Relaxed point defects in MgZrO3 (R3c)

Each is one defect in a periodic cell, named by the atoms that it adds and removes. Nearby atoms may have rearranged, and its site needn't be the most stable one. Unless it was free, the lattice is the bulk crystal's, which may come from another functional.

One interstitial O atom (Mg16O49Zr16, charge -2), loosely relaxed in r2SCAN:
81
Lattice="-5.288 -9.1591 0 -10.576 0 0 -5.288 -3.053 -9.491" pbc="T T T"
Mg -10.617 -3.097 -9.486
O -11.04 -8.093 -9.439
Mg -7.933 -7.648 -9.449
Zr -18.506 -10.66 -8.886
Zr -13.247 -10.738 -8.871
Zr -15.839 -6.098 -8.852
Zr -10.557 -6.146 -8.835
O -15.095 -10.862 -8.002
O -9.785 -10.805 -8.042
O -17.706 -9.023 -7.988
O -14.814 -7.627 -8.018
O -12.444 -6.253 -8.017
O -9.768 -4.459 -7.959
O -15.064 -4.404 -8.001
O -12.178 -3.059 -8.02
O -6.892 -3.074 -7.973
O -7.044 -6.207 -7.927
O -12.608 -9.167 -7.833
O -9.334 -7.462 -7.834
Mg -10.608 -9.038 -7.436
Mg -15.859 -9.165 -7.13
Mg -13.217 -4.568 -7.147
Mg -7.933 -4.586 -7.008
Zr -13.235 -7.637 -6.514
Zr -10.562 -3.054 -6.474
Zr -5.294 -3.009 -6.498
Zr -7.893 -7.591 -6.38
O -11.355 -10.483 -5.696
O -16.561 -7.797 -5.676
O -11.359 -7.719 -5.687
O -16.656 -10.549 -5.618
O -14.287 -9.138 -5.603
O -8.924 -9.138 -5.585
O -14.021 -5.945 -5.637
O -11.627 -4.579 -5.625
O -14.014 -3.183 -5.636
O -8.76 -3.207 -5.605
O -8.654 -5.926 -5.527
O -6.293 -4.511 -5.538
Mg -13.246 -10.666 -4.872
Mg -18.496 -10.683 -4.751
Mg -15.844 -6.125 -4.753
Mg -10.511 -6.061 -4.747
Zr -10.606 -9.142 -4.203
Zr -15.869 -9.104 -4.092
Zr -13.227 -4.592 -4.129
Zr -7.779 -4.561 -3.888
O -7.115 -2.611 -3.483
O -6.857 -6.384 -3.437
O -12.411 -9.182 -3.256
O -9.804 -7.491 -3.264
O -12.155 -6.073 -3.252
O -4.479 -4.733 -3.264
O -4.255 -1.508 -3.28
O -7.142 -9.37 -3.243
O -15.049 -7.487 -3.229
O -9.73 -4.712 -3.208
O -12.437 -2.932 -3.246
O -9.571 -1.493 -3.246
Mg -5.361 -3.017 -2.511
Mg -7.956 -7.701 -2.413
Mg -13.254 -7.575 -2.359
Mg -10.58 -3.04 -2.375
O -6.833 -4.438 -1.975
Zr -7.925 -1.509 -1.829
Zr -10.579 -6.107 -1.745
Zr -5.433 -6.016 -1.718
Zr -2.682 -1.57 -1.746
O -8.785 -9.077 -0.889
O -14.001 -9.027 -0.897
O -6.395 -7.685 -0.902
O -11.611 -7.635 -0.872
O -14.008 -6.256 -0.883
O -8.757 -6.303 -0.873
O -11.373 -4.434 -0.864
O -3.756 -3.112 -0.91
O -9.005 -2.984 -0.902
O -6.102 -1.767 -0.881
O -11.422 -1.677 -0.874
Mg -7.839 -4.585 -0.172
Mg -15.857 -9.16 -0.041

One interstitial O atom (Mg16O49Zr16), loosely relaxed in r2SCAN:
81
Lattice="-5.288 -9.1591 0 -10.576 0 0 -5.288 -3.053 -9.491" pbc="T T T"
Mg -15.854 -12.204 -9.47
Mg -13.22 -7.614 -9.47
Mg -7.925 -7.612 -9.471
Zr -18.488 -10.672 -8.836
Zr -13.213 -10.663 -8.843
Zr -15.849 -6.077 -8.817
Zr -10.578 -6.098 -8.843
O -14.998 -4.375 -8.064
O -15.047 -10.822 -7.968
O -9.768 -10.773 -7.982
O -17.703 -9.008 -7.963
O -12.421 -8.993 -7.987
O -14.816 -7.611 -7.956
O -9.516 -7.602 -7.963
O -7.144 -6.252 -8.001
O -12.416 -6.248 -7.976
O -9.781 -4.425 -7.985
O -12.147 -3.034 -7.971
O -6.872 -3.03 -7.982
Mg -7.956 -4.573 -7.162
Mg -15.857 -9.152 -7.093
Mg -10.572 -9.114 -7.095
Mg -13.195 -4.572 -7.109
Zr -13.213 -7.636 -6.458
Zr -7.91 -7.615 -6.454
Zr -10.56 -3.047 -6.46
Zr -5.224 -2.989 -6.544
O -6.147 -4.927 -6.047
O -16.645 -10.548 -5.594
O -11.348 -10.466 -5.639
O -14.254 -9.163 -5.59
O -8.958 -9.129 -5.596
O -16.65 -7.803 -5.593
O -11.366 -7.752 -5.604
O -13.98 -5.964 -5.588
O -8.702 -5.941 -5.566
O -11.595 -4.573 -5.602
O -13.981 -3.195 -5.634
O -8.703 -3.233 -5.603
O -6.172 -3.912 -4.913
Mg -7.926 -10.674 -4.734
Mg -15.803 -6.17 -4.685
Mg -10.581 -6.11 -4.731
Mg -7.891 -1.543 -4.725
Zr -15.858 -9.178 -4.081
Zr -10.575 -9.149 -4.1
Zr -13.195 -4.565 -4.093
Zr -8.014 -4.581 -4.013
O -12.407 -9.304 -3.22
O -7.135 -9.301 -3.228
O -15.068 -7.5 -3.219
O -9.776 -7.462 -3.234
O -12.159 -6.098 -3.221
O -6.866 -6.085 -3.246
O -4.408 -4.768 -3.164
O -9.828 -4.686 -3.187
O -12.426 -2.891 -3.226
O -9.535 -1.518 -3.205
O -4.249 -1.526 -3.242
O -7.222 -2.889 -3.115
Mg -13.214 -7.628 -2.363
Mg -7.924 -7.621 -2.368
Mg -5.303 -3.066 -2.378
Mg -10.597 -3.024 -2.32
Zr -10.586 -6.095 -1.7
Zr -5.265 -6.098 -1.699
Zr -7.937 -1.51 -1.682
Zr -2.662 -1.516 -1.725
O -14.018 -8.963 -0.87
O -8.727 -8.998 -0.86
O -6.341 -7.623 -0.864
O -8.726 -6.232 -0.863
O -6.081 -4.432 -0.856
O -3.703 -3.039 -0.86
O -11.396 -1.666 -0.853
O -11.619 -7.625 -0.847
O -14.004 -6.236 -0.837
O -11.364 -4.424 -0.833
O -8.997 -3.036 -0.831
O -6.085 -1.659 -0.841
Mg -15.859 -9.148 -0.027

One interstitial O atom (Mg16O49Zr16, charge +2, atomic moments summing to 1.8 μB), loosely relaxed in r2SCAN:
81
Lattice="-5.288 -9.1591 0 -10.576 0 0 -5.288 -3.053 -9.491" pbc="T T T"
Mg -13.228 -7.615 -9.483
Mg -7.943 -7.604 -9.484
Mg -10.567 -3.064 -9.487
Zr -18.449 -10.651 -8.865
Zr -13.237 -10.664 -8.841
Zr -15.858 -6.105 -8.836
Zr -10.593 -6.096 -8.841
O -15.065 -10.827 -7.97
O -9.77 -10.72 -8.02
O -17.7 -8.986 -7.982
O -12.424 -9 -7.998
O -14.813 -7.622 -7.973
O -9.498 -7.579 -7.972
O -12.429 -6.253 -7.98
O -15.069 -4.387 -8.009
O -9.808 -4.411 -7.994
O -12.169 -3.028 -7.968
O -6.867 -3.041 -7.964
O -7.098 -6.202 -7.915
Mg -8.001 -4.552 -7.181
Mg -15.856 -9.148 -7.095
Mg -10.582 -9.048 -7.112
Mg -13.217 -4.587 -7.139
Zr -5.192 -2.855 -6.658
Zr -13.232 -7.64 -6.471
Zr -7.907 -7.637 -6.461
Zr -10.561 -3.03 -6.475
O -13.964 -3.179 -5.673
O -16.658 -10.548 -5.601
O -11.392 -10.497 -5.647
O -14.279 -9.158 -5.598
O -8.989 -9.142 -5.614
O -16.656 -7.8 -5.585
O -11.378 -7.777 -5.617
O -14.004 -5.955 -5.591
O -8.682 -5.936 -5.582
O -6.19 -4.69 -5.558
O -11.589 -4.592 -5.62
O -8.676 -3.25 -5.609
Mg -10.578 -6.151 -4.754
Mg -7.938 -10.664 -4.731
O -5.644 -3.762 -4.66
Mg -7.929 -1.526 -4.744
Mg -15.766 -6.277 -4.642
Zr -13.102 -4.566 -4.153
Zr -15.87 -9.212 -4.082
Zr -10.581 -9.16 -4.096
Zr -8.062 -4.629 -4.031
O -4.259 -1.547 -3.252
O -12.423 -9.316 -3.23
O -7.149 -9.311 -3.24
O -15.095 -7.526 -3.19
O -9.788 -7.471 -3.243
O -12.168 -6.101 -3.237
O -6.855 -6.072 -3.226
O -4.406 -4.758 -3.168
O -9.837 -4.718 -3.215
O -12.419 -2.9 -3.249
O -7.195 -2.929 -3.208
O -9.515 -1.552 -3.23
Mg -13.233 -7.627 -2.388
Mg -7.942 -7.642 -2.374
Mg -10.596 -3.033 -2.325
Mg -5.297 -3.039 -2.311
Zr -10.59 -6.112 -1.695
Zr -5.322 -6.141 -1.652
Zr -7.945 -1.485 -1.696
Zr -2.669 -1.521 -1.734
O -14.027 -8.988 -0.856
O -8.729 -9.008 -0.859
O -6.36 -7.658 -0.857
O -11.632 -7.641 -0.86
O -14.017 -6.231 -0.877
O -8.731 -6.247 -0.87
O -6.082 -4.435 -0.861
O -8.985 -3.035 -0.862
O -3.705 -3.037 -0.858
O -11.398 -1.691 -0.873
O -6.101 -1.672 -0.859
O -11.371 -4.433 -0.84
Mg -10.595 -0.034 -0.086

One interstitial O atom (Mg16O49Zr16, charge -1, atomic moments summing to 0.9 μB), loosely relaxed in r2SCAN:
81
Lattice="-5.288 -9.1591 0 -10.576 0 0 -5.288 -3.053 -9.491" pbc="T T T"
Mg -5.299 -3.053 -9.402
Zr -15.899 -6.108 -8.859
Zr -10.586 -6.08 -8.864
Zr -18.535 -10.711 -8.792
Zr -13.232 -10.689 -8.838
O -15.076 -10.818 -7.989
O -17.729 -9.028 -7.978
O -12.431 -9.008 -7.997
O -14.833 -7.632 -8.006
O -9.568 -7.642 -8.015
O -7.17 -6.272 -8.028
O -12.444 -6.247 -8.012
O -9.801 -4.416 -7.981
O -12.135 -3.086 -8.039
O -6.885 -3.011 -7.959
O -9.787 -10.884 -7.917
O -15.104 -4.465 -7.942
Mg -13.208 -4.573 -7.151
Mg -7.96 -4.559 -7.188
Mg -15.881 -9.15 -7.122
Mg -10.59 -9.201 -7.113
Zr -13.222 -7.618 -6.501
Zr -7.969 -7.608 -6.517
Zr -10.615 -3.049 -6.473
Zr -5.248 -3.134 -6.329
O -6.513 -4.669 -5.797
O -13.843 -3.096 -5.782
O -14.018 -5.952 -5.655
O -11.37 -10.576 -5.583
O -16.637 -10.498 -5.62
O -14.27 -9.127 -5.616
O -9.002 -9.133 -5.622
O -16.692 -7.768 -5.642
O -11.398 -7.795 -5.622
O -8.798 -5.987 -5.618
O -11.616 -4.582 -5.624
O -8.776 -3.172 -5.613
Mg -5.343 -6.085 -4.851
Mg -18.483 -10.63 -4.769
Mg -13.243 -10.673 -4.743
Mg -10.625 -6.096 -4.737
Zr -7.945 -4.571 -4.157
Zr -13.299 -4.511 -4.156
O -4.861 -4.191 -4.156
Zr -15.865 -9.111 -4.114
Zr -10.592 -9.144 -4.104
O -7.127 -9.243 -3.254
O -15.08 -7.403 -3.274
O -12.165 -6.082 -3.27
O -9.765 -4.713 -3.252
O -7.209 -2.892 -3.255
O -12.421 -2.843 -3.28
O -12.44 -9.282 -3.236
O -9.792 -7.482 -3.243
O -6.858 -6.063 -3.233
O -9.555 -1.478 -3.241
O -4.23 -1.478 -3.238
O -3.874 -4.742 -2.454
Mg -13.23 -7.586 -2.355
Mg -7.954 -7.6 -2.37
Mg -5.282 -3.064 -2.448
Mg -10.587 -3.041 -2.4
Zr -10.604 -6.096 -1.755
Zr -5.317 -6.129 -1.697
Zr -7.949 -1.517 -1.73
Zr -2.632 -1.493 -1.744
O -8.729 -8.984 -0.874
O -11.638 -7.61 -0.872
O -8.74 -6.241 -0.889
O -11.406 -4.425 -0.898
O -6.1 -4.414 -0.894
O -9.011 -3.043 -0.875
O -11.378 -1.655 -0.856
O -6.102 -1.665 -0.891
O -14.034 -9.046 -0.833
O -6.335 -7.647 -0.833
O -3.675 -2.896 -0.75
O -14.073 -6.378 -0.749
Mg -2.703 -4.591 -0.09
Mg -10.585 -9.145 -0.013
Mg -7.951 -4.571 -0.021

One interstitial O atom (Mg16O49Zr16, charge +1, atomic moments summing to 0.9 μB), loosely relaxed in r2SCAN:
81
Lattice="-5.288 -9.1591 0 -10.576 0 0 -5.288 -3.053 -9.491" pbc="T T T"
Mg -13.228 -7.619 -9.466
Mg -7.931 -7.6 -9.47
Mg -10.567 -3.054 -9.469
Zr -18.469 -10.662 -8.854
Zr -13.216 -10.668 -8.837
Zr -15.846 -6.077 -8.827
Zr -10.585 -6.099 -8.84
O -14.998 -4.363 -8.079
O -15.044 -10.826 -7.954
O -9.77 -10.75 -7.998
O -17.705 -8.998 -7.97
O -12.426 -8.994 -7.984
O -14.815 -7.61 -7.958
O -9.51 -7.588 -7.958
O -12.419 -6.248 -7.971
O -7.126 -6.23 -7.976
O -9.79 -4.42 -7.978
O -12.142 -3.018 -7.963
O -6.863 -3.037 -7.971
Mg -7.974 -4.57 -7.168
Mg -15.855 -9.148 -7.09
Mg -10.578 -9.085 -7.097
Mg -13.194 -4.568 -7.131
Zr -5.181 -2.92 -6.588
Zr -13.222 -7.635 -6.459
Zr -7.91 -7.617 -6.455
Zr -10.544 -3.038 -6.456
O -6.065 -4.882 -6.012
O -13.973 -3.183 -5.652
O -16.643 -10.553 -5.589
O -11.352 -10.491 -5.634
O -14.259 -9.159 -5.586
O -8.969 -9.131 -5.602
O -16.654 -7.814 -5.589
O -11.37 -7.761 -5.607
O -13.999 -5.958 -5.587
O -8.664 -5.921 -5.555
O -11.598 -4.573 -5.601
O -8.654 -3.251 -5.59
O -6.027 -4.048 -4.863
Mg -7.929 -10.668 -4.731
Mg -15.794 -6.245 -4.658
Mg -10.581 -6.124 -4.737
Mg -7.897 -1.532 -4.722
Zr -15.861 -9.199 -4.074
Zr -10.575 -9.146 -4.092
Zr -13.166 -4.562 -4.124
Zr -8.054 -4.585 -3.963
O -12.413 -9.308 -3.227
O -7.138 -9.305 -3.226
O -15.085 -7.503 -3.207
O -9.786 -7.454 -3.235
O -12.178 -6.094 -3.226
O -6.875 -6.088 -3.236
O -9.862 -4.694 -3.192
O -4.472 -4.713 -3.222
O -12.435 -2.895 -3.234
O -9.532 -1.539 -3.215
O -4.25 -1.518 -3.237
O -7.2 -2.897 -3.149
Mg -13.229 -7.631 -2.373
Mg -7.939 -7.632 -2.366
Mg -10.614 -3.024 -2.313
Mg -5.31 -3.026 -2.343
Zr -10.599 -6.1 -1.688
Zr -5.297 -6.107 -1.683
Zr -7.943 -1.509 -1.692
Zr -2.666 -1.515 -1.723
O -14.014 -8.965 -0.874
O -8.728 -8.999 -0.853
O -6.344 -7.625 -0.857
O -14.014 -6.219 -0.865
O -8.734 -6.238 -0.864
O -6.087 -4.431 -0.851
O -3.71 -3.039 -0.863
O -11.395 -1.671 -0.865
O -11.625 -7.633 -0.85
O -11.369 -4.423 -0.831
O -8.995 -3.046 -0.848
O -6.095 -1.664 -0.842
Mg -15.86 -9.163 -0.054
